Relaxed surfaces of PAs7In8S32 (P-4)

Miller indices refer to the conventional cell with roughly a = 11.4 Å, c = 9.3 Å. A slab's termination, or an adsorbate's site, needn't be the most stable one. Unless it was free, the lattice is the bulk crystal's, which may come from another functional.

A (100) slab (7 As, 8 In, 1 P and 32 S atoms), relaxed in r2SCAN+rVV10 with the first 16 atoms held:
48
Lattice="9.2882 0 0 0 11.3974 0 0 0 25.9673" pbc="T T F"
In 2.284 0.015 11.734
As 4.659 2.833 11.704
In 2.329 5.701 11.698
As 4.63 8.557 11.711
S 5.844 4.23 12.878
S 5.798 9.983 12.866
S 3.49 1.678 13.13
S 8.138 6.88 13.123
S 3.488 7.37 13.131
S 8.207 1.101 13.194
S 1.15 4.28 13.364
S 1.081 10.048 13.443
P 0 0 14.544
As 9.287 5.699 14.544
In 7.005 8.587 14.53
In 7.005 2.81 14.559
S 1.191 9.755 7.477
S 7.655 6.374 7.633
S 6.252 10.524 7.579
S 7.738 0.544 7.672
S 0.283 3.604 7.678
S 6.085 5.089 7.911
In 7.252 2.948 8.933
As 0.22 10.864 8.899
As 0.008 5.243 9.029
In 6.993 8.564 8.982
S 1.462 6.748 9.544
S 1.141 1.199 9.881
S 3.463 3.987 10.318
S 3.414 9.697 10.329
S 5.788 1.493 10.415
S 5.599 7.099 10.431
S 8.504 9.774 10.49
S 8.236 4.494 10.711
S 1.05 1.419 15.607
S 1.107 7.193 15.691
S 8.212 10.297 15.9
S 3.499 3.994 16.042
S 8.14 4.512 15.967
S 3.483 9.668 16.064
S 5.734 1.574 16.33
S 5.794 7.327 16.322
In 3.183 0.589 16.621
In 3.249 6.312 16.629
As 4.887 3.235 17.666
As 4.921 8.964 17.67
S 3.533 1.799 18.718
S 3.631 7.488 18.743

A (001) slab (14 As, 16 In, 2 P and 64 S atoms), relaxed in r2SCAN+rVV10:
96
Lattice="11.3974 0 0 0 11.3974 0 0 0 32.9455" pbc="T T F"
As 9.03 4.13 8.003
S 6.906 4.331 8.011
S 4.491 7.066 8.011
As 2.368 7.267 8.003
S 3.488 1.956 8.228
S 2.194 3.586 8.193
S 9.203 7.811 8.193
S 7.91 9.441 8.228
S 9.518 2.045 8.405
S 1.88 9.352 8.405
In 0.319 2.689 9.494
In 5.419 2.847 9.473
In 5.978 8.55 9.473
In 11.078 8.709 9.494
S 7.025 1.246 10.511
S 4.372 10.152 10.511
S 10.138 4.332 10.639
S 1.26 7.066 10.639
S 1.458 0.907 10.765
S 4.198 4.608 10.77
S 7.199 6.79 10.77
S 9.939 10.491 10.765
As 5.699 0 11.716
As 0 5.699 11.819
P 0 0 11.872
As 5.699 5.699 11.878
S 4.48 1.369 12.893
S 6.918 10.028 12.893
S 10.376 1.398 12.977
S 1.207 4.304 12.955
S 10.19 7.094 12.955
S 1.021 9.999 12.977
S 6.836 4.249 13.053
S 4.561 7.148 13.053
In 8.604 0.025 14.084
In 2.794 11.373 14.084
In 2.877 5.721 14.173
In 8.521 5.677 14.173
S 1.423 1.67 15.295
S 7.182 1.669 15.288
S 4.259 3.999 15.317
S 9.995 4.049 15.336
S 1.403 7.348 15.336
S 7.139 7.398 15.317
S 4.215 9.728 15.288
S 9.974 9.727 15.295
As 2.845 2.816 16.473
As 8.582 2.845 16.472
As 2.816 8.552 16.472
As 8.552 8.582 16.473
S 4.049 1.403 17.61
S 7.398 4.259 17.628
S 3.999 7.139 17.628
S 7.348 9.995 17.61
S 9.727 1.423 17.651
S 1.669 4.215 17.658
S 9.728 7.182 17.658
S 1.67 9.974 17.651
In 5.677 2.877 18.772
In 5.721 8.521 18.772
In 0.025 2.794 18.862
In 11.373 8.604 18.862
S 4.249 4.561 19.893
S 7.148 6.836 19.893
S 1.398 1.021 19.969
S 7.094 1.207 19.99
S 4.304 10.19 19.99
S 9.999 10.376 19.969
S 10.028 4.48 20.052
S 1.369 6.918 20.052
P 0 0 21.074
As 5.699 0 21.127
As 5.699 5.699 21.068
As 0 5.699 21.229
S 10.491 1.458 22.18
S 6.79 4.198 22.175
S 4.608 7.199 22.175
S 0.907 9.939 22.18
S 4.332 1.26 22.307
S 7.066 10.138 22.307
S 1.246 4.372 22.434
S 10.152 7.025 22.434
In 8.709 0.319 23.452
In 8.55 5.419 23.473
In 2.847 5.978 23.473
In 2.689 11.078 23.452
S 2.045 1.88 24.541
S 9.352 9.518 24.541
S 9.441 3.488 24.718
S 1.956 7.91 24.718
S 7.811 2.194 24.753
S 3.586 9.203 24.753
As 4.13 2.368 24.943
S 4.331 4.491 24.935
S 7.066 6.906 24.935
As 7.267 9.03 24.943

A (120) slab (21 As, 24 In, 3 P and 96 S atoms), relaxed in r2SCAN+rVV10 with the first 64 atoms held:
144
Lattice="9.2882 0 0 0 25.4853 0 0 0 29.8574" pbc="T T F"
As 4.63 1.273 11.715
In 7.005 7.687 11.738
As 4.659 13.999 11.735
In 6.959 20.392 11.733
S 1.15 5.838 12.149
S 1.163 18.583 12.142
S 8.207 11.783 12.293
S 8.138 24.627 12.267
S 3.445 25.084 12.44
S 3.49 12.327 12.493
S 5.844 5.665 12.606
S 5.78 18.383 12.605
In 2.329 3.822 13.004
P 0 10.194 13.008
In 2.329 16.566 13.012
As 0.001 22.937 13.008
S 5.78 2.005 13.411
S 5.844 14.723 13.41
S 3.49 8.061 13.523
S 3.445 20.79 13.576
S 8.207 8.606 13.723
S 8.138 21.247 13.749
S 1.163 1.806 13.874
S 1.15 14.55 13.867
As 4.659 6.39 14.281
In 7.005 12.701 14.278
As 4.63 19.115 14.301
In 6.959 25.481 14.283
S 1.081 10.909 14.596
S 1.15 23.679 14.7
S 8.125 4.231 14.814
S 8.138 16.984 14.814
S 3.508 4.694 15.013
S 3.488 17.418 15.04
S 5.798 10.709 15.141
S 5.8 23.453 15.135
In 2.284 8.924 15.515
As 0 2.549 15.557
As 9.287 15.291 15.557
In 2.284 21.658 15.598
S 5.8 7.129 15.978
S 5.798 19.874 15.972
S 3.508 0.403 16.1
S 3.488 13.164 16.073
S 8.125 0.866 16.299
S 8.138 13.599 16.299
S 1.15 6.903 16.413
S 1.081 19.673 16.517
In 6.959 5.101 16.83
As 4.63 11.467 16.812
In 7.005 17.882 16.835
As 4.659 24.193 16.832
S 1.163 3.291 17.239
S 1.15 16.032 17.246
S 8.138 9.335 17.364
S 8.207 21.977 17.39
S 3.445 9.792 17.537
S 3.49 22.521 17.59
S 5.78 3.092 17.702
S 5.844 15.859 17.703
In 2.329 1.275 18.109
As 0.001 7.646 18.105
In 2.329 14.016 18.101
P 0 20.388 18.105
S 7.934 14.246 7.292
S 8.007 1.435 7.357
S 5.061 7.607 7.505
S 5.059 20.338 7.491
S 5.176 3.907 7.658
S 5.126 16.637 7.659
S 8.675 10.769 8.131
S 8.748 23.67 8.122
P 9.005 0.05 8.367
As 8.957 12.75 8.38
S 3.415 23.248 8.442
S 3.377 10.493 8.497
S 1.446 4.554 8.648
In 3.826 5.641 8.677
S 1.439 17.283 8.66
In 3.806 18.39 8.674
In 6.668 15.575 9.143
In 6.687 2.824 9.159
As 4.48 8.75 9.235
As 4.491 21.499 9.213
S 1.101 0.81 9.587
S 8.216 6.869 9.678
S 1.157 13.55 9.671
S 8.199 19.595 9.682
S 5.813 0.622 10.029
S 5.816 13.36 10.025
As 0.169 5.2 10.293
As 0.158 17.931 10.299
S 3.31 7.331 10.41
S 3.319 20.091 10.403
In 2.294 24.199 10.412
S 6.002 9.636 10.547
In 2.298 11.44 10.496
S 6.013 22.369 10.534
S 3.451 2.955 10.968
S 8.223 3.503 10.968
S 3.464 15.672 10.992
S 8.201 16.24 10.968
S 1.12 22.206 11.312
S 1.063 9.484 11.422
S 5.751 12.193 18.511
S 5.819 24.906 18.509
S 3.569 18.178 18.846
S 8.167 18.818 18.825
S 3.547 5.419 18.897
S 8.088 5.984 18.86
S 1.373 12.054 19.31
S 1.362 24.788 19.292
S 7.96 1.587 19.448
In 6.978 10.219 19.385
S 7.949 14.321 19.444
In 7.031 22.919 19.384
As 4.815 16.495 19.537
As 4.797 3.73 19.558
S 1.099 21.019 19.698
S 1.172 8.287 19.806
S 3.575 14.823 20.146
S 3.565 2.052 20.168
S 5.802 8.118 20.189
S 5.838 20.839 20.212
As 9.141 0.175 20.627
As 9.135 12.921 20.63
In 2 18.838 20.636
In 2.017 6.086 20.721
In 8.448 3.279 21.183
S 6.077 4.38 21.196
In 8.438 16.024 21.17
S 6.083 17.149 21.182
S 8.068 11.16 21.379
S 8.081 23.898 21.382
As 4.317 8.919 21.484
As 4.324 21.663 21.458
S 4.058 23.646 21.712
S 4.045 10.898 21.757
S 0.465 5.038 22.205
S 0.482 17.786 22.151
S 0.425 1.327 22.352
S 0.408 14.081 22.354
S 3.231 20.185 22.497
S 3.28 7.424 22.563

A (111) slab (14 As, 16 In, 2 P and 64 S atoms), relaxed in r2SCAN+rVV10 with the first 32 atoms held:
96
Lattice="14.7027 0 0 5.8677 13.4811 0 0 0 26.5162" pbc="T T F"
As 13.975 4.362 12.349
In 15.438 7.754 12.324
In 5.157 0.966 12.367
As 8.836 0.973 12.361
In 10.289 4.355 12.416
As 4.417 7.712 12.363
In 5.887 11.085 12.354
As 9.582 11.076 12.356
S 15.806 5.374 12.946
S 10.663 1.968 12.998
S 14.17 2.29 12.984
S 4.607 5.637 12.988
S 6.244 8.708 12.996
S 9.739 8.997 12.978
S 11.404 12.073 13.001
S 14.891 12.38 12.989
S 7.194 2.094 13.243
S 17.478 8.837 13.243
S 7.933 12.196 13.229
S 3.322 2.371 13.285
S 12.34 5.473 13.259
S 13.594 9.132 13.257
S 18.756 12.499 13.26
S 8.472 5.762 13.388
As 3.69 2.424 15.429
In 14.726 2.425 15.404
In 5.214 5.78 15.394
P 8.835 5.79 15.406
In 10.266 9.116 15.402
As 13.961 9.144 15.402
In 15.438 12.531 15.41
As 19.12 12.531 15.406
S 2.831 2.968 7.636
S 18.116 12.97 7.622
S 7.933 6.322 7.651
S 13.237 9.726 7.729
S 0.822 0.506 8.977
S 11.216 7.17 9.227
As 19.459 13.064 9.339
In 15.657 2.939 9.45
As 4.074 2.951 9.427
S 6.071 3.797 9.358
As 9.213 6.344 9.416
S 16.237 10.478 9.404
In 6.123 6.278 9.513
In 11.314 9.628 9.503
P 14.343 9.707 9.454
In 16.358 12.967 9.51
S 14.693 7.715 9.929
S 5.24 10.995 9.936
S 4.478 0.855 9.964
S 9.621 4.258 10.003
S 8.512 0.849 10.183
S 13.643 4.237 10.17
S 4.105 7.591 10.181
S 9.307 10.959 10.165
S 12.342 0.605 10.785
S 2.761 3.961 10.831
S 7.939 7.367 10.838
S 13.161 10.685 10.801
S 0.39 0.04 16.012
S 5.541 3.398 16.023
S 10.577 6.707 15.978
S 15.791 10.146 16.022
S 8.963 3.835 16.055
S 14.114 7.078 16.122
S 19.239 10.465 16.137
S 3.791 0.362 16.167
S 11.621 0.156 16.309
S 2.058 3.546 16.312
S 7.31 6.846 16.261
S 12.313 10.215 16.317
S 7.925 0.576 16.481
S 13.078 3.929 16.5
S 3.567 7.286 16.484
S 8.659 10.657 16.5
In 5.579 0.296 17.831
In 10.702 3.737 17.791
In 15.887 7.04 17.805
In 6.31 10.396 17.821
As 8.539 0.666 18.722
As 4.154 7.352 18.732
As 9.278 10.724 18.75
As 13.668 4.028 18.751
S 10.465 1.645 19.073
S 15.61 4.97 19.116
S 6.095 8.295 19.09
S 11.208 11.69 19.116
S 6.784 1.929 19.229
S 11.929 5.335 19.211
S 17.115 8.647 19.214
S 7.526 11.995 19.252
S 13.663 2.133 19.547
S 4.146 5.445 19.5
S 9.311 8.81 19.498
S 14.444 12.241 19.491
